Relaxed structures: I4/mmm In(101) on P6/mmm TiB2(0001)

7 cells of In(101) on 9 of TiB2(0001), with [12-1] along [11-20]; the film is strained by +3.8% and +3.1% in the plane and −5.9% along its normal. The learned potential PET-MAD placed the film on the substrate, for up to three pairs of terminations. DFT then relaxed up to 6 Å on each side of the interface, with the rest of the substrate held and the rest of the film rigid, and the same atoms of each slab alone.

The interface (B72In35Ti36), relaxed in r2SCAN+rVV10:
143
Lattice="9.0793 0 0 -4.5396 7.8629 0 0 0 38.4" pbc="T T F"
B 1.51 0.871 7.389
B 4.537 0.871 7.389
B 7.563 0.871 7.389
B -0.001 1.745 7.389
B 3.025 1.745 7.389
B 6.052 1.745 7.389
B -0.003 3.492 7.389
B 3.023 3.492 7.389
B 6.05 3.492 7.389
B -1.514 4.366 7.389
B 1.512 4.366 7.389
B 4.538 4.366 7.389
B -1.516 6.113 7.389
B 1.51 6.113 7.389
B 4.537 6.113 7.389
B -3.028 6.987 7.389
B -0.001 6.987 7.389
B 3.025 6.987 7.389
Ti 1.512 2.619 8.885
Ti 4.538 2.619 8.885
Ti 7.564 2.619 8.885
Ti -0.002 5.24 8.885
Ti 3.025 5.24 8.885
Ti 6.051 5.24 8.885
Ti -1.515 7.861 8.885
Ti 1.512 7.861 8.885
Ti 4.538 7.861 8.885
B 1.513 0.873 10.523
B 4.539 0.873 10.523
B 7.566 0.873 10.523
B 0 1.746 10.523
B 3.026 1.746 10.523
B 6.053 1.746 10.523
B 0 3.494 10.523
B 3.026 3.494 10.523
B 6.053 3.494 10.523
B -1.513 4.367 10.523
B 1.513 4.367 10.523
B 4.539 4.367 10.523
B -1.514 6.115 10.523
B 1.513 6.115 10.523
B 4.539 6.115 10.523
B -3.027 6.988 10.523
B 0 6.988 10.523
B 3.026 6.988 10.523
Ti 0 0 12.124
Ti 3.026 0 12.124
Ti 6.053 0 12.124
Ti -1.513 2.621 12.124
Ti 1.513 2.621 12.124
Ti 4.54 2.621 12.124
Ti -3.026 5.242 12.124
Ti 0 5.242 12.124
Ti 3.026 5.242 12.124
B 1.513 0.874 13.733
B 4.54 0.874 13.733
B 7.566 0.874 13.733
B 0 1.747 13.733
B 3.026 1.747 13.733
B 6.053 1.747 13.733
B 0 3.495 13.733
B 3.026 3.495 13.733
B 6.053 3.495 13.733
B -1.513 4.368 13.733
B 1.513 4.368 13.733
B 4.54 4.368 13.733
B -1.513 6.116 13.733
B 1.513 6.116 13.733
B 4.54 6.116 13.733
B -3.026 6.989 13.733
B 0 6.989 13.733
B 3.026 6.989 13.733
Ti 3.028 0 15.345
Ti -1.511 2.623 15.34
Ti 1.517 2.62 15.346
Ti 4.539 2.622 15.346
Ti -3.026 5.242 15.345
Ti 0.001 5.242 15.345
Ti 3.027 5.24 15.346
Ti -4.537 7.861 15.341
Ti 1.512 7.861 15.34
B 7.568 0.872 16.939
B 0.005 1.745 16.95
B 1.52 0.869 16.965
B 4.542 0.873 16.964
B 3.03 1.746 16.967
B 6.054 1.75 16.951
B 0.004 3.493 16.965
B 3.029 3.493 16.98
B 6.057 3.499 16.963
B -1.51 4.371 16.956
B 1.513 4.365 16.965
B 4.542 4.37 16.967
B -1.511 6.115 16.971
B 1.51 6.113 16.965
B 4.542 6.114 16.967
B -3.023 6.987 16.958
B -0.002 6.987 16.958
B 3.025 6.986 16.952
Ti 6.065 0.01 18.473
Ti 9.067 0.003 18.476
Ti 1.506 2.597 18.507
Ti 4.569 2.623 18.507
Ti 7.572 2.604 18.468
Ti -3.023 5.25 18.518
Ti 0 5.235 18.516
Ti 3.014 5.256 18.505
Ti -1.505 7.861 18.516
In 7.589 0.919 20.831
In 3.234 1.733 20.859
In -1.593 4.175 20.855
In 1.461 4.249 20.857
In 4.497 4.503 20.85
In 0.214 6.997 20.874
In -3.149 7.192 20.879
In 5.462 0.657 23.34
In 4.17 7.222 23.33
In -0.989 2.754 23.378
In -1.635 6.16 23.429
In 2.064 1.879 23.489
In 1.663 5.282 23.528
In 4.907 3.753 23.568
In 3.604 0.166 25.987
In 0.362 1.289 25.987
In 6.198 2.412 25.987
In 2.956 3.536 25.987
In -0.287 4.659 25.987
In 5.55 5.782 25.987
In 2.307 6.905 25.987
In 7.485 0.92 28.484
In 4.242 2.044 28.484
In 1 3.167 28.484
In -2.243 4.29 28.484
In 3.594 5.413 28.484
In 0.351 6.537 28.484
In -2.891 7.66 28.484
In 5.534 0.56 31.104
In 2.292 1.683 31.104
In -0.951 2.806 31.104
In 4.886 3.93 31.104
In 1.643 5.053 31.104
In -1.6 6.176 31.104
In 4.237 7.299 31.104

The strained slab of I4/mmm In(101) alone (In35), relaxed in r2SCAN+rVV10:
35
Lattice="9.0793 0 0 -4.5396 7.8629 0 0 0 24" pbc="T T F"
In 7.633 0.713 6.881
In 4.39 1.836 6.881
In 1.148 2.959 6.881
In -2.095 4.082 6.881
In 3.742 5.206 6.881
In 0.499 6.329 6.881
In -2.743 7.452 6.881
In 5.633 0.497 9.454
In 2.391 1.621 9.454
In -0.852 2.744 9.454
In 4.985 3.867 9.454
In 1.742 4.99 9.454
In -1.5 6.114 9.454
In 4.336 7.237 9.454
In 3.615 0.213 11.997
In 0.373 1.336 11.997
In 6.209 2.459 11.997
In 2.967 3.583 11.997
In -0.276 4.706 11.997
In 5.561 5.829 11.997
In 2.318 6.952 11.997
In 7.496 0.967 14.495
In 4.253 2.091 14.495
In 1.011 3.214 14.495
In -2.232 4.337 14.495
In 3.605 5.46 14.495
In 0.362 6.584 14.495
In -2.881 7.707 14.495
In 5.545 0.607 17.114
In 2.302 1.73 17.114
In -0.94 2.853 17.114
In 4.896 3.976 17.114
In 1.654 5.1 17.114
In -1.589 6.223 17.114
In 4.248 7.346 17.114

The interface (B72In35Ti36), relaxed in r2SCAN+rVV10:
143
Lattice="9.0793 0 0 -4.5396 7.8629 0 0 0 38.4" pbc="T T F"
Ti 3.024 0 7.434
Ti 6.05 0 7.434
Ti 9.077 0 7.434
Ti 1.511 2.621 7.434
Ti 4.537 2.621 7.434
Ti 7.564 2.621 7.434
Ti -0.003 5.242 7.434
Ti 3.024 5.242 7.434
Ti 6.05 5.242 7.434
B 1.511 0.873 9.007
B 4.537 0.873 9.007
B 7.564 0.873 9.007
B -0.002 1.746 9.006
B 3.024 1.746 9.006
B 6.05 1.746 9.006
B -0.002 3.494 9.007
B 3.024 3.494 9.007
B 6.051 3.494 9.007
B -1.516 4.367 9.006
B 1.511 4.367 9.006
B 4.537 4.367 9.006
B -1.515 6.115 9.007
B 1.511 6.115 9.007
B 4.537 6.115 9.007
B -3.029 6.988 9.006
B -0.002 6.988 9.006
B 3.024 6.988 9.006
Ti -0.001 0 10.635
Ti 3.026 0 10.635
Ti 6.052 0 10.635
Ti -1.514 2.621 10.635
Ti 1.512 2.621 10.635
Ti 4.539 2.621 10.635
Ti -3.027 5.242 10.635
Ti -0.001 5.242 10.635
Ti 3.026 5.242 10.635
B 1.513 0.874 12.229
B 4.54 0.874 12.229
B 7.566 0.874 12.229
B 0 1.747 12.229
B 3.026 1.747 12.229
B 6.053 1.747 12.229
B 0 3.495 12.229
B 3.026 3.495 12.229
B 6.053 3.495 12.229
B -1.513 4.368 12.229
B 1.513 4.368 12.229
B 4.54 4.368 12.229
B -1.513 6.116 12.229
B 1.513 6.116 12.229
B 4.54 6.116 12.229
B -3.026 6.989 12.229
B 0 6.989 12.229
B 3.026 6.989 12.229
Ti 0 0 13.838
Ti 3.026 0 13.838
Ti 6.053 0 13.838
Ti -1.513 2.621 13.838
Ti 1.513 2.621 13.838
Ti 4.54 2.621 13.838
Ti -3.026 5.242 13.838
Ti 0 5.242 13.838
Ti 3.026 5.242 13.838
B 1.512 0.874 15.442
B 4.54 0.872 15.438
B 7.568 0.874 15.444
B 0 1.747 15.449
B 3.026 1.744 15.438
B 6.055 1.745 15.44
B 0 3.493 15.443
B 3.024 3.492 15.433
B 6.055 3.493 15.435
B -1.51 4.368 15.44
B 1.511 4.368 15.439
B 4.54 4.368 15.428
B -1.511 6.116 15.438
B 1.513 6.116 15.439
B 4.54 6.119 15.434
B -3.025 6.991 15.44
B 0.001 6.989 15.442
B 3.026 6.992 15.439
Ti 4.54 2.628 17.019
Ti 3.034 5.239 17.015
Ti 6.048 5.235 17.019
Ti 6.056 0.001 17.065
Ti 1.517 2.625 17.067
Ti 7.562 2.622 17.071
Ti 0.001 5.238 17.063
Ti -4.537 7.857 17.071
Ti -1.514 7.862 17.07
B 1.512 0.874 18.617
B 4.541 0.873 18.589
B 7.57 0.875 18.625
B 0.002 1.747 18.631
B 3.029 1.748 18.612
B 6.047 1.748 18.622
B 0.006 3.491 18.621
B 3.03 3.498 18.609
B 6.052 3.493 18.614
B -1.512 4.369 18.61
B 1.519 4.373 18.619
B 4.541 4.369 18.572
B -1.51 6.111 18.584
B 1.516 6.114 18.586
B 4.543 6.109 18.615
B -3.022 6.981 18.632
B 0.002 6.987 18.622
B 3.027 6.986 18.611
In 4.464 2.438 20.589
In -2.744 5.247 20.614
In 2.93 5.391 20.582
In 1.549 0.688 20.984
In 7.376 0.852 21.006
In 0.126 3.629 21.004
In 0.086 7.012 21.035
In 4.59 4.439 23.15
In 1.996 2.346 23.444
In 1.384 5.526 23.449
In -1.968 6.638 23.427
In 5.094 1.133 23.467
In 4.06 7.647 23.529
In -1.466 3.183 23.558
In 2.965 0.411 26.129
In -0.278 1.534 26.129
In 5.559 2.658 26.129
In 2.317 3.781 26.129
In -0.926 4.904 26.129
In 4.911 6.028 26.129
In 1.668 7.151 26.129
In 1.009 0.043 28.626
In 6.846 1.166 28.626
In 3.603 2.289 28.626
In 0.36 3.412 28.626
In 6.197 4.536 28.626
In 2.954 5.659 28.626
In -0.288 6.782 28.626
In 4.895 0.805 31.246
In 1.652 1.928 31.246
In -1.59 3.052 31.246
In 4.246 4.175 31.246
In 1.004 5.298 31.246
In -2.239 6.422 31.246
In 3.598 7.545 31.246
